Relaxed structures: amorphous Hf50Y50 oxynitride with 35% N

A learned potential made each cell by melting and quenching, and DFT then relaxed it at 0 K.

A cell of the glass, with its volume free (Hf20N21O40Y21), relaxed in r2SCAN+rVV10:
102
Lattice="11.3458 0 0 0 11.3458 0 0 0 11.3458" pbc="T T T"
Hf 6.446 8.834 0.162
O 8.362 1.375 0.641
O 2.1 10.665 0.655
N 5.251 2.052 0.785
N 7.274 4.525 0.779
Y 3.137 8.795 1.013
Hf 5.233 5.313 1.137
Y 1.868 5.612 1.11
O 10.221 9.106 1.21
Hf 11.304 2.747 1.276
O 1.232 7.861 1.333
O 7.088 10.401 1.411
O 11.313 0.723 1.514
Y 8.214 6.488 1.498
Hf 7.958 2.926 1.79
N 10.433 6.402 1.843
Y 9.276 10.954 1.8
O 3.759 6.73 1.888
O 6.508 7.857 2.079
N 1.035 3.96 2.536
O 9.739 3.086 2.643
Hf 4.935 2.189 2.74
Y 1.886 11.308 2.84
Hf 11.046 8.164 2.927
O 3.697 9.91 2.853
N 4.793 4.392 3.019
O 2.999 1.84 3.237
Y 5.87 9.65 3.225
N 6.879 2.656 3.425
Y 10.407 4.99 3.486
O 8.034 5.523 3.603
O 9.207 8.274 3.736
O 9.06 0.132 3.911
O 5.562 0.422 3.881
Y 3.481 6.137 4.025
N 0.43 9.946 4.053
Hf 1.682 3.112 4.296
Hf 6.463 4.501 4.288
N 1.008 6.898 4.264
Y 7.514 1.257 4.99
N 1.022 1.353 5.026
O 3.518 8.13 5.007
Hf 10.735 0.265 5.213
Y 8.041 7.398 5.217
O 0.058 4.08 5.313
O 2.874 4.376 5.361
Hf 1.597 8.906 5.42
O 6.283 8.994 5.442
N 5.664 6.099 5.506
O 9.662 5.941 5.746
Y 4.449 11.059 5.702
Hf 0.279 6.166 6.029
O 9.389 1.767 6.142
N 6.99 3.532 6.158
N 2.483 10.416 6.452
O 6.337 0.33 6.627
O 3.783 1.572 6.611
Y 9.314 3.896 6.59
Hf 4.687 7.687 6.57
N 0.424 8.04 6.893
Hf 1.819 0.83 7.13
N 11.195 0.09 7.217
Hf 2.949 4.396 7.347
Hf 6.232 5.078 7.297
O 8.513 8.048 7.453
N 3.371 6.476 7.559
Y 6.977 9.731 7.618
O 8.699 10.852 7.632
O 1.011 5.246 7.728
Y 5.691 1.985 7.818
O 4.727 9.53 7.756
O 6.048 7.083 8.08
Y 10.347 9.408 8.068
Hf 9.612 1.114 8.261
O 2.06 2.845 8.331
N 4.811 4.101 8.379
O 7.966 5.183 8.395
O 10.005 3.176 8.505
Y 1.506 7.313 8.785
O 2.11 0.024 9.2
O 7.593 1.873 9.201
Hf 7.756 7.216 9.315
Hf 3.784 10.257 9.365
O 4.823 0.741 9.452
Y 0.46 3.935 9.577
Y 4.432 6.358 9.64
O 0.039 8.679 9.785
O 10.453 0.339 9.908
N 7.514 9.2 9.86
O 3.184 8.347 9.968
Y 8.362 3.803 10.11
Y 3.649 2.663 10.544
N 0.869 5.993 10.521
O 9.132 6.643 10.67
Hf 0.884 0.39 10.841
N 6.2 6.847 10.898
Y 6.516 0.603 11.028
N 1.414 2.348 11.099
O 4.856 9.978 11.125
O 10.22 3.648 11.219
N 3.79 4.798 11.208
Hf 10.922 7.437 11.334

A cell of the glass, with its volume free (Hf21N22O39Y20), relaxed in r2SCAN+rVV10:
102
Lattice="11.3127 0 0 0 11.3127 0 0 0 11.3127" pbc="T T T"
Y 5.061 3.988 0.017
Hf 2.65 6.405 0.005
O 2.139 0.36 0.127
O 3.083 3.018 0.137
Y 10.923 6.874 0.074
O 10.09 0.343 0.284
O 1.68 8.122 0.836
Y 10.545 3.921 0.917
O 1.127 5.252 0.902
Y 7.88 1.263 1.038
Hf 6.247 9.804 1.016
Hf 7.419 6.717 1.126
Y 4.084 1.125 1.275
O 9.219 5.67 1.302
N 4.083 5.797 1.286
Y 9.684 9.751 1.25
Hf 0.587 0.905 1.406
O 3.203 10.067 1.967
O 4.733 3.163 2.149
O 7.915 10.52 2.138
Y 2.596 3.974 2.163
O 0.196 10.429 2.21
O 10.615 2.137 2.346
O 8.861 7.918 2.311
N 5.965 8.282 2.439
O 5.477 11.236 2.428
O 2.196 1.671 2.556
O 6.79 5.554 2.625
O 7.902 2.31 2.928
Y 1.543 8.861 2.941
Hf 4.719 6.673 3.034
O 10.614 4.509 3.37
Y 8.972 5.95 3.612
Y 6.256 3.542 3.682
O 2.88 5.532 3.727
Hf 4.393 9.931 3.709
N 3.457 8.09 3.937
Hf 9.526 2.793 4.01
Y 7.792 9.146 3.976
N 0.426 7.314 4.545
Hf 2.752 1.586 4.631
O 5.31 5.574 4.73
N 2.884 10.814 4.744
N 1.743 3.417 4.803
Hf 0.61 5.162 4.85
N 4.529 2.534 5.012
N 8.096 4.178 4.969
O 6.005 9.819 5.134
Hf 3.594 4.522 5.315
O 8.314 7.262 5.25
N 9.437 9.853 5.375
Hf 2.365 7.634 5.694
N 9.736 1.85 5.78
Hf 10.382 8.228 5.987
N 10.719 4.657 6.327
Y 6.822 6.035 6.376
N 2.407 5.746 6.618
O 2.352 1.542 6.657
Y 8.659 0.063 6.773
Hf 8.49 3.262 6.806
Y 0.387 2.607 6.888
Hf 4.999 2.063 7.024
O 4.843 4.328 7.019
N 3.784 8.491 7.015
N 0.998 8.705 6.967
Hf 5.493 9.584 7.037
Y 2.485 10.713 7.05
N 6.996 1.908 7.367
N 4.643 0.033 7.623
O 7.864 4.907 7.902
O 9.812 7.913 7.95
O 6.404 7.609 8.1
O 7.098 10.277 8.069
Hf 3.26 4.558 8.288
Y 11.231 5.73 8.274
O 9.638 2.85 8.519
O 0.495 0.948 8.631
O 1.415 3.779 8.592
Hf 2.644 7.988 8.686
O 4.103 2.684 8.848
O 9.554 10.969 8.796
Y 11.277 9.49 8.91
N 2.14 9.837 9.33
Y 8.204 8.963 9.352
Y 6.053 0.498 9.493
N 3.951 5.672 9.744
N 1.186 6.944 9.679
Hf 10.208 1.379 9.802
Y 2.162 1.929 9.791
Hf 8.407 4.372 9.8
Hf 5.675 6.934 9.863
N 10.082 5.287 10.116
O 3.892 8.081 10.447
N 6.836 5.427 10.745
O 10.045 8.736 10.682
O 7.488 10.818 10.871
O 8.882 2.759 11.033
N 6.822 8.184 11.034
O 0.323 2.3 11.069
O 4.743 10.67 11.079
O 6.004 1.916 11.269
Hf 2.898 9.74 11.251

A cell of the glass, with its volume free (Hf20N21O40Y21), relaxed in r2SCAN+rVV10:
102
Lattice="11.2501 0 0 0 11.2501 0 0 0 11.2501" pbc="T T T"
O 6.722 4.936 0.074
O 0.366 10.612 0.094
N 4.482 0.065 0.236
O 10.318 5.239 0.16
N 2.388 2.02 0.462
N 10.42 2.415 0.528
Hf 6.577 7.106 0.461
Hf 4.215 9.307 0.511
O 2.009 5.925 0.605
O 7.548 2.359 0.67
O 10.47 7.68 0.841
Y 6.669 0.397 0.889
Y 1.002 8.749 1.412
N 8.765 0.049 1.624
Y 0.616 0.961 1.627
Hf 3.685 6.342 1.694
O 8.665 4.248 1.855
Hf 9.78 5.992 2.012
O 7.846 6.905 2.027
O 2.986 10.055 1.999
Y 6.461 3.745 2.082
N 5.171 7.904 2.101
Hf 3.607 0.821 2.295
Hf 9.113 2.056 2.312
O 4.357 4.618 2.288
O 5.42 1.764 2.382
O 2.36 7.543 2.749
O 0.289 10.098 2.902
O 10.943 4.744 3.237
Y 9.37 9.864 3.312
N 1.998 1.372 3.43
O 10.484 7.339 3.488
N 10.459 1.327 3.676
O 6.465 5.249 3.702
Hf 6.491 7.263 3.787
N 7.879 2.447 3.936
Y 3.791 9.011 3.873
O 4.451 11.117 3.925
Y 1.111 6.259 3.991
O 2.301 4.474 4.144
Y 0.76 2.967 4.419
Hf 4.241 4.713 4.447
O 4.384 6.756 4.478
N 8.123 8.324 4.465
Y 5.983 1.26 4.61
Y 0.944 10.971 4.717
O 7.664 11.042 4.867
O 5.599 8.829 5.153
Hf 9.2 1.233 5.34
N 5.331 3.264 5.313
Y 7.437 4.135 5.348
Y 9.664 7.078 5.581
N 10.212 10.34 5.718
N 2.522 9.535 5.807
O 6.863 6.449 6.004
Hf 7.347 9.4 5.989
N 0.632 6.597 6.132
N 10.82 2.149 6.38
O 3.671 5.132 6.44
O 9.183 5.074 6.585
Y 4.843 7.006 6.697
N 8.024 2.419 6.819
O 2.316 2.789 6.752
Hf 1.551 8.157 6.978
O 5.43 0.939 7.095
Y 4.103 10.487 7.205
Y 4.393 3.177 7.278
O 8.698 8.237 7.36
Y 1.677 4.95 7.598
O 8.005 10.86 7.615
O 5.749 9.019 7.706
Hf 10.026 10.004 7.744
Hf 0.965 1.773 7.843
Hf 9.626 3.413 7.808
O 3.047 7.365 8.038
Y 7.742 6.172 8.068
Hf 7.116 1.354 8.322
O 5.758 5.299 8.277
N 0.4 8.906 8.433
O 11.019 0.275 8.76
N 2.681 0.367 8.769
N 0.312 3.362 8.798
O 9.009 4.873 9.214
O 0.812 6.191 9.345
Y 7.278 9.364 9.343
O 8.728 2.304 9.392
O 5.328 2.581 9.436
N 3.127 4.582 9.436
Hf 1.359 10.231 9.673
O 9.383 9.547 9.752
O 7.275 0.217 10.047
Hf 5.079 4.695 10.004
Hf 2.647 6.715 10.031
Y 10.207 7.219 10.041
O 7.784 7.258 10.032
Hf 3.67 1.434 10.302
Y 9.559 0.415 10.653
N 2.504 8.765 10.718
Y 1.03 3.956 10.937
Hf 8.896 3.743 11.031
N 4.589 6.579 11.013
O 6.21 9.115 11.218

A cell of the glass, with its volume free (Hf21N21O39Y19), relaxed in r2SCAN+rVV10:
100
Lattice="11.2044 0 0 0 11.2044 0 0 0 11.2044" pbc="T T T"
Y 10.098 6.981 0.104
N 6.88 1.255 0.176
O 7.721 4.42 0.43
Y 4.957 10.93 0.411
O 3.416 9.196 0.516
N 10.836 4.813 0.553
O 3.771 5.798 0.799
N 9.067 10.371 0.767
O 1.982 3.446 0.951
N 0.787 7.994 1.097
Hf 7.377 8.705 1.263
N 4.768 3.37 1.393
O 0.542 10.975 1.501
Hf 6.791 3.09 1.604
Y 1.596 5.846 1.596
O 3.787 0.543 1.952
N 6.022 7.161 1.97
N 8.97 7.589 1.972
Hf 8.108 0.453 2.063
O 8.88 2.44 2.206
Y 2.329 9.991 2.373
N 6.546 10.27 2.385
Hf 4.855 5.316 2.532
Y 10.492 9.256 2.568
Y 2.831 2.445 2.694
Y 10.519 3.77 2.752
Hf 7.741 6.315 3.01
N 6.626 4.5 3.09
O 6.782 1.742 3.307
O 0.574 5.493 3.44
O 3.194 4.54 3.47
O 9.276 10.942 3.659
Y 5.212 0.414 3.836
N 2.866 8.371 3.986
O 2.942 0.089 4.175
N 0.843 2.212 4.172
O 8.996 5.056 4.194
Y 5.226 8.117 4.32
O 0.665 10.115 4.344
O 4.168 2.373 4.598
O 4.828 6.042 4.551
N 7.433 7.504 4.639
Y 7.657 3.236 4.749
O 10.156 7.981 4.782
Hf 10.77 0.656 5.01
Y 0.918 6.995 4.977
Y 8.247 9.637 5.137
O 6.187 10.329 5.337
Hf 4.237 4.331 5.416
Hf 2.521 9.733 5.479
Hf 2.503 1.491 5.627
N 9.479 2.282 5.745
Hf 8.928 6.576 5.716
Y 0.119 3.495 6.119
O 6.016 3.708 6.199
O 10.608 5.559 6.207
O 2.542 3.397 6.42
O 4.298 8.643 6.391
O 9.603 10.686 6.457
N 3.492 0.104 6.783
N 0.785 0.924 6.799
O 1.53 8.642 6.83
O 7.601 5.867 7.156
N 1.677 6.108 7.183
N 4.235 5.405 7.372
Y 5.436 10.412 7.401
Hf 3.302 7.296 7.497
O 9.556 7.661 7.483
Y 9.241 1.435 7.852
Y 10.971 9.581 7.861
Hf 6.166 4.703 8.035
O 7.071 8.992 8.097
Hf 2.481 4.464 8.176
Hf 11.017 6.088 8.155
O 7.132 0.578 8.284
N 0.241 4.079 8.478
Y 2.419 0.666 8.69
Hf 7.83 7.265 8.723
N 7.7 3.25 8.806
O 9.734 10.844 9.186
O 4.988 3.562 9.436
O 6.15 6.324 9.398
O 0.275 7.662 9.441
O 3.317 7.92 9.362
O 4.658 0.472 9.496
O 9.287 5.788 9.467
Hf 6.249 1.901 9.564
O 2.475 2.673 9.621
N 1.107 10.437 9.82
Y 7.813 10.275 9.862
O 2.271 5.198 10.075
Hf 8.979 3.916 10.258
N 10.343 2.122 10.433
Hf 0.67 3.494 10.49
O 8.363 8.136 10.46
Hf 1.733 8.666 10.557
O 6.099 9.206 10.908
Hf 10.737 0.141 10.989
Hf 3.684 3.92 11.005
Y 4.838 7.43 10.958

A cell of the glass, with its volume free (Hf20N21O40Y21), relaxed in r2SCAN+rVV10:
102
Lattice="11.3005 0 0 0 11.3005 0 0 0 11.3005" pbc="T T T"
Y 2.777 0.425 0.146
O 7.236 6.506 0.17
Y 0.197 5.26 0.314
O 4.222 7.256 0.646
O 10.996 2.923 0.677
N 2.4 9.538 0.686
N 5.346 10.405 0.729
O 2.253 4.526 0.812
Hf 0.422 9.594 0.948
Y 8.96 2.119 1.03
Y 9.156 7.568 1.075
N 8.972 9.817 1.463
O 0.05 7.375 1.591
Hf 5.147 1.969 1.696
O 5.196 3.909 1.682
Hf 7.01 4.994 1.767
O 7.046 1.163 1.935
Hf 4.208 9.068 1.932
Hf 7.038 10.372 1.946
O 3.158 1.718 2.162
Y 3.826 5.657 2.248
Y 1.294 3.082 2.298
N 8.058 3.495 2.692
O 11.08 4.814 2.655
N 8.498 6.217 2.658
N 0.387 10.164 2.899
N 6.019 8.958 3.007
O 5.802 5.968 3.095
N 2.705 7.696 3.102
O 9.635 1.177 3.218
Hf 0.985 6.548 3.322
Hf 9.803 10.415 3.549
N 3.628 10.45 3.526
N 2.25 4.913 3.646
Hf 9.351 4.69 3.701
Hf 7.778 1.771 3.992
Hf 1.971 9.415 3.953
O 7.676 10.927 3.979
O 5.638 1.52 4.229
Y 7.095 7.384 4.182
O 1.348 2.24 4.41
Y 3.299 1.21 4.478
O 9.187 8.673 4.692
Y 5.583 10.361 4.808
N 8.821 3.127 5.2
N 0.506 7.175 5.166
Hf 2.032 4.027 5.391
O 8.624 5.923 5.363
O 10.421 10.96 5.473
Y 10.784 1.853 5.724
O 3.785 3.147 5.692
O 11.299 4.07 5.739
O 2.04 9.559 5.93
Hf 10.007 7.343 6.046
N 6.669 8.875 5.996
O 6.373 4.276 6.333
O 7.639 0.97 6.377
O 4.177 0.481 6.518
Y 8.482 10.145 6.525
Y 5.681 2.099 6.55
Y 2.335 7.439 6.613
Hf 8.34 4.366 6.652
O 4.495 7.1 6.883
Y 0.437 10.3 7.244
N 2.151 5.112 7.284
N 1.142 1.234 7.42
Y 4.581 4.981 7.355
N 10.058 8.675 7.604
Hf 0.134 4.481 7.73
O 9.961 2.897 7.773
N 9.995 5.883 7.82
Hf 6.067 8.154 7.78
O 9.806 0.093 8.115
Hf 2.995 1.185 8.163
O 4.267 2.87 8.328
O 1.38 8.46 8.344
Hf 8.391 1.617 8.383
O 7.588 3.579 8.509
O 6.91 6.591 8.639
O 6.344 1.345 8.719
O 7.325 9.8 8.748
Hf 10.978 7.453 9.113
N 4.885 8.468 9.438
O 3.299 10.88 9.371
O 0.44 4.009 9.655
Y 8.254 5.296 9.749
Y 11.294 1.798 9.814
N 4.873 4.979 9.785
Y 5.535 10.775 9.847
Hf 5.85 3.026 9.912
O 2.209 2.017 9.975
Y 2.707 4.188 9.966
Y 9.149 10.303 9.959
O 1.348 6.548 10.108
Y 2.754 8.424 10.117
N 8.88 1.209 10.299
Hf 5.501 6.794 10.469
O 9.887 6.329 10.62
O 10.626 8.813 10.576
N 4.831 1.746 11.051
O 0.438 0.056 11.173
O 7.401 3.779 11.228

A cell of the glass, with its volume free (Hf21N22O39Y20), relaxed in r2SCAN+rVV10:
102
Lattice="11.1249 0 0 0 11.1249 0 0 0 11.1249" pbc="T T T"
Y 5.005 5.217 0.023
Hf 8.565 10.638 0.262
O 3.125 6.775 0.365
O 7.732 4.2 0.657
O 0.732 1.666 0.945
N 5.88 1.849 0.947
Hf 0.685 10.79 0.993
O 8.948 1.612 1.088
N 3.472 3.986 1.231
Y 10.039 7.802 1.31
Hf 5.186 10.93 1.381
Y 6.625 8.229 1.518
Hf 2.429 8.463 1.579
O 3.4 0.854 1.707
Hf 1.907 5.235 1.84
O 9.596 5.736 1.785
O 10.034 10.096 1.88
N 7.22 10.476 1.948
O 5.72 6.199 2.009
N 4.373 9.002 2.182
Hf 4.382 2.558 2.297
Hf 10.506 2.324 2.355
Y 7.546 5.073 2.59
N 1.038 7.121 2.561
Y 7.345 1.662 2.666
N 0.563 3.929 2.684
N 1.521 9.906 2.753
N 8.298 7.872 3.033
O 8.959 3.182 3.337
O 5.363 0.586 3.498
Hf 8.604 9.848 3.609
O 6.02 3.348 3.667
Y 4.195 6.942 3.682
O 0.252 1.491 3.937
O 2.797 5.135 3.921
Y 10.46 5.565 3.905
Y 3.183 11.027 3.894
N 3.409 2.316 4.174
Hf 1.592 3.11 4.357
Hf 0.829 8.702 4.391
O 8.022 0.792 4.498
O 8.382 5.331 4.574
N 10.237 9.893 4.94
N 2.61 7.834 5.08
Y 7.523 7.218 5.22
O 5.46 6.659 5.337
N 7.396 9.431 5.289
Hf 6.185 11.025 5.29
Hf 4.783 3.224 5.446
Y 8.313 3.091 5.511
O 0.628 4.45 5.496
O 10.995 7.067 5.453
O 4.471 9.992 5.563
Hf 0.005 0.361 5.766
N 1.76 10.444 5.821
Y 2.083 5.973 6.116
O 1.312 2.137 6.228
O 6.534 3.901 6.663
O 3.859 4.563 6.709
Hf 3.052 9.076 6.657
O 9.813 1.752 6.843
N 4.535 1.816 6.872
N 9.437 4.482 6.915
O 6.995 0.57 6.966
Y 8.559 10.177 7.101
Hf 0.048 3.432 7.341
O 7.457 6.597 7.423
Y 5.299 6.188 7.461
Y 10.225 6.62 7.502
Y 2.501 0.959 7.736
O 10.794 10.758 7.821
O 0.821 5.265 7.994
O 3.59 7.384 7.963
O 1.165 8.112 7.986
Hf 7.959 4.469 8.303
O 9.406 8.5 8.346
O 6.718 9.281 8.297
O 3.646 10.207 8.348
Hf 4.547 3.281 8.43
Y 5.8 0.14 8.744
N 0.8 2.206 8.927
Hf 10.072 1.236 9.107
Hf 7.622 7.819 9.321
Hf 0.071 9.144 9.337
O 8.731 5.975 9.441
O 3.716 1.813 9.482
N 9.145 3.181 9.483
N 6.212 3.752 9.45
O 3.474 4.679 9.475
Y 1.819 6.299 9.649
N 7.905 0.631 9.742
O 5.755 7.041 9.913
Y 4.009 8.674 9.885
O 10.977 7.283 10.326
N 10.495 10.781 10.467
Hf 7.416 2.502 10.686
Y 2.13 2.81 10.717
O 5.355 10.11 10.691
Y 9.843 4.848 10.913
N 1.781 9.372 10.945
O 0.994 4.779 11.115
N 8.26 8.572 11.101
